Relaxed structures: Fm-3m K2Se(111) on C2/m Y2Si2O7(010)

4 cells of K2Se(111) on 3 of Y2Si2O7(010), with [1-21] along [10-1]; the film is strained by −0.9% and −4.8% in the plane and +2.7% along its normal. The learned potential PET-MAD placed the film on the substrate, for up to three pairs of terminations. DFT then relaxed up to 6 Å on each side of the interface, with the rest of the substrate held and the rest of the film rigid, and the same atoms of each slab alone.

The interface (40 K, 105 O, 20 Se, 30 Si and 30 Y atoms), relaxed in r2SCAN+rVV10:
225
Lattice="-6.1162 6.7325 0 -8.037 -6.7325 0 0 0 57.6" pbc="T T F"
O -7.175 -4.91 7.235
Y -8.738 -3.365 7.184
Y -4.02 -3.365 7.184
O -10.302 -1.819 7.233
O -5.584 -1.819 7.233
O -8.574 1.823 7.235
O -3.856 1.823 7.235
Y -5.419 3.368 7.184
O -6.982 4.914 7.233
Si -6.401 -5.272 8.604
Si -11.074 -1.459 8.603
Si -6.357 -1.459 8.603
O -11.797 0 8.608
O -7.079 0 8.608
O -2.361 0 8.608
Si -7.799 1.46 8.604
Si -3.081 1.46 8.604
Si -7.755 5.273 8.603
O -9.856 -4.228 8.76
O -5.138 -4.228 8.76
O -7.619 -2.504 8.761
O -6.536 2.505 8.76
O -9.018 4.228 8.761
O -4.3 4.228 8.761
O -7.331 -5.161 9.957
O -10.142 -1.569 9.955
O -5.424 -1.569 9.955
O -8.73 1.572 9.957
O -4.012 1.572 9.957
O -6.823 5.163 9.955
Y -8.738 -3.365 10.485
Y -4.02 -3.365 10.485
Y -5.418 3.368 10.485
Y -8.037 -6.731 11.395
Y -9.435 0.002 11.395
Y -4.718 0.002 11.395
O -9.454 -4.968 11.841
O -8.02 -1.764 11.842
O -3.302 -1.764 11.842
O -10.852 1.765 11.841
O -6.135 1.765 11.841
O -4.7 4.969 11.842
O -6.377 -3.366 13.171
Si -11.81 -1.897 13.171
Si -7.092 -1.897 13.171
Si -2.374 -1.897 13.171
O -10.61 -0.807 13.171
O -5.892 -0.807 13.171
O -1.175 -0.807 13.171
O -12.979 0.807 13.171
O -8.261 0.807 13.171
O -3.543 0.807 13.171
Si -11.779 1.897 13.171
Si -7.061 1.897 13.171
Si -2.344 1.897 13.171
O -7.776 3.366 13.171
O -3.058 3.366 13.171
O -9.456 -4.956 14.511
O -8.016 -1.777 14.511
O -3.298 -1.777 14.511
O -10.855 1.777 14.511
O -6.137 1.777 14.511
O -4.697 4.956 14.511
Y -9.435 0 14.91
Y -4.718 0 14.91
Y 0 0 14.91
Y -8.736 -3.366 15.915
Y -4.019 -3.366 15.915
Y -5.417 3.366 15.915
O -7.317 -5.143 16.314
O -10.155 -1.589 16.314
O -5.438 -1.589 16.314
O -8.715 1.589 16.314
O -3.998 1.589 16.314
O -6.836 5.143 16.314
Si -6.393 -5.263 17.653
O -9.911 -4.174 17.653
O -5.193 -4.174 17.653
O -7.562 -2.559 17.653
Si -11.08 -1.469 17.653
Si -6.362 -1.469 17.653
O -11.794 0 17.653
O -7.077 0 17.653
O -2.359 0 17.653
Si -7.791 1.469 17.653
Si -3.073 1.469 17.653
O -6.591 2.559 17.653
O -8.96 4.174 17.653
O -4.242 4.174 17.653
Si -7.76 5.263 17.653
O -7.317 -5.143 18.993
O -10.155 -1.589 18.993
O -5.438 -1.589 18.993
O -8.715 1.589 18.993
O -3.998 1.589 18.993
O -6.836 5.143 18.993
Y -8.736 -3.366 19.392
Y -4.019 -3.366 19.392
Y -5.417 3.366 19.392
Y -9.435 0 20.397
Y -4.718 0 20.397
Y 0 0 20.397
O -9.456 -4.956 20.796
O -8.016 -1.777 20.796
O -3.298 -1.777 20.796
O -10.855 1.777 20.796
O -6.137 1.777 20.796
O -4.697 4.956 20.796
O -6.377 -3.366 22.136
Si -11.81 -1.897 22.136
Si -7.092 -1.897 22.136
Si -2.374 -1.897 22.136
O -10.61 -0.807 22.136
O -5.892 -0.807 22.136
O -1.175 -0.807 22.136
O -12.979 0.807 22.136
O -8.261 0.807 22.136
O -3.543 0.807 22.136
Si -11.779 1.897 22.136
Si -7.061 1.897 22.136
Si -2.344 1.897 22.136
O -7.776 3.366 22.136
O -3.058 3.366 22.136
O -9.433 -4.942 23.466
O -8.01 -1.752 23.467
O -3.297 -1.764 23.474
O -10.843 1.777 23.465
O -6.14 1.768 23.471
O -4.699 4.965 23.47
Y -9.441 -0.012 23.904
Y -4.747 -0.023 23.878
Y -0.012 -0.011 23.887
Y -5.406 3.367 24.847
Y -8.583 -3.375 24.869
Y -4.018 -3.36 24.853
O -7.174 -5.221 25.267
O -10.076 -1.655 25.318
O -5.548 -1.631 25.264
O -4.013 1.53 25.282
O -8.753 1.617 25.31
O -6.829 5.145 25.336
O -9.776 -4.36 26.413
O -5.12 -4.19 26.61
Si -6.418 -1.48 26.65
O -7.238 -0.045 26.609
Si -12.397 1.398 26.633
Si -3.043 1.417 26.578
O -6.529 2.453 26.571
O -8.981 4.191 26.61
O -4.287 4.228 26.561
Si -10.99 -1.569 26.674
O -2.394 -0.065 26.749
O -11.582 -0.026 26.733
Si -7.842 1.49 26.66
Si -7.721 5.234 26.711
O -7.613 -2.596 26.771
O -7.163 -5.14 27.961
O -10.221 -1.977 28.039
O -5.486 -1.554 27.964
O -3.746 1.851 27.958
O -8.613 1.781 28.066
O -6.866 4.958 28.055
Y -5.409 3.28 28.233
Y -8.873 -3.833 28.295
Y -4.107 -3.221 28.255
K -8.224 -0.645 29.01
K -12.548 -0.343 29.484
K -3.568 0.24 29.791
K -8.355 2.082 30.748
Se -8.772 -5.158 30.939
Se -4.315 -2.474 31.117
Se -5.44 2.819 31.055
Se -9.823 -0.384 31.625
K -7.401 5.295 32.048
K -10.708 -3.194 32.348
K -6.627 -0.483 32.398
K -11.956 1.791 32.355
K -5.582 2.868 34.445
K -8.607 -5.468 34.474
K -4.403 -2.218 34.492
K -9.622 -0.437 34.705
Se -10.604 -3.293 35.676
Se -6.585 0.074 35.676
Se -11.652 1.757 35.676
Se -7.634 5.123 35.676
K -7.597 -2.753 36.846
K -12.664 -1.07 36.846
K -3.579 0.613 36.846
K -8.646 2.296 36.846
K -10.586 -3.275 39.032
K -6.568 0.092 39.032
K -11.635 1.775 39.032
K -7.617 5.141 39.032
Se -7.575 -2.732 40.203
Se -12.642 -1.049 40.203
Se -3.557 0.635 40.203
Se -8.624 2.318 40.203
K -8.587 -5.558 41.372
K -4.568 -2.192 41.372
K -9.636 -0.509 41.372
K -5.617 2.857 41.372
K -7.558 -2.713 43.559
K -12.625 -1.03 43.559
K -3.539 0.653 43.559
K -8.606 2.336 43.559
Se -8.565 -5.537 44.729
Se -4.546 -2.171 44.729
Se -9.614 -0.487 44.729
Se -5.595 2.879 44.729
K -10.626 -3.314 45.899
K -6.607 0.052 45.899
K -11.675 1.735 45.899
K -7.656 5.101 45.899
K -8.537 -5.507 48.052
K -4.518 -2.141 48.052
K -9.586 -0.458 48.052
K -5.567 2.908 48.052
Se -10.594 -3.28 49.254
Se -6.576 0.086 49.254
Se -11.643 1.769 49.254
Se -7.624 5.135 49.254
K -7.582 -2.735 50.427
K -12.649 -1.052 50.427
K -3.564 0.631 50.427
K -8.631 2.314 50.427

The strained slab of Fm-3m K2Se(111) alone (40 K and 20 Se atoms), relaxed in r2SCAN+rVV10:
60
Lattice="-6.1162 6.7325 0 -8.037 -6.7325 0 0 0 33.6" pbc="T T F"
K -7.573 -2.719 6.582
K -12.64 -1.036 6.582
K -3.554 0.647 6.582
K -8.622 2.33 6.582
Se -8.575 -5.542 7.757
Se -4.557 -2.175 7.757
Se -9.624 -0.492 7.757
Se -5.606 2.874 7.757
K -10.63 -3.315 8.951
K -6.611 0.051 8.951
K -11.679 1.734 8.951
K -7.66 5.101 8.951
K -8.542 -5.514 11.114
K -4.524 -2.148 11.114
K -9.591 -0.465 11.114
K -5.572 2.901 11.114
Se -10.601 -3.292 12.267
Se -6.583 0.074 12.267
Se -11.65 1.757 12.267
Se -7.632 5.124 12.267
K -7.595 -2.752 13.437
K -12.662 -1.069 13.437
K -3.576 0.614 13.437
K -8.644 2.297 13.437
K -10.584 -3.274 15.623
K -6.565 0.092 15.623
K -11.633 1.776 15.623
K -7.614 5.142 15.623
Se -7.573 -2.731 16.794
Se -12.64 -1.048 16.794
Se -3.554 0.635 16.794
Se -8.622 2.318 16.794
K -8.585 -5.558 17.963
K -4.566 -2.191 17.963
K -9.633 -0.508 17.963
K -5.615 2.858 17.963
K -7.555 -2.713 20.15
K -12.623 -1.03 20.15
K -3.537 0.653 20.15
K -8.604 2.337 20.15
Se -8.563 -5.536 21.32
Se -4.544 -2.17 21.32
Se -9.611 -0.487 21.32
Se -5.593 2.88 21.32
K -10.623 -3.313 22.49
K -6.605 0.053 22.49
K -11.672 1.736 22.49
K -7.654 5.102 22.49
K -8.535 -5.507 24.644
K -4.516 -2.14 24.644
K -9.583 -0.457 24.644
K -5.565 2.909 24.644
Se -10.592 -3.28 25.845
Se -6.573 0.087 25.845
Se -11.641 1.77 25.845
Se -7.622 5.136 25.845
K -7.58 -2.734 27.018
K -12.647 -1.051 27.018
K -3.561 0.632 27.018
K -8.629 2.315 27.018
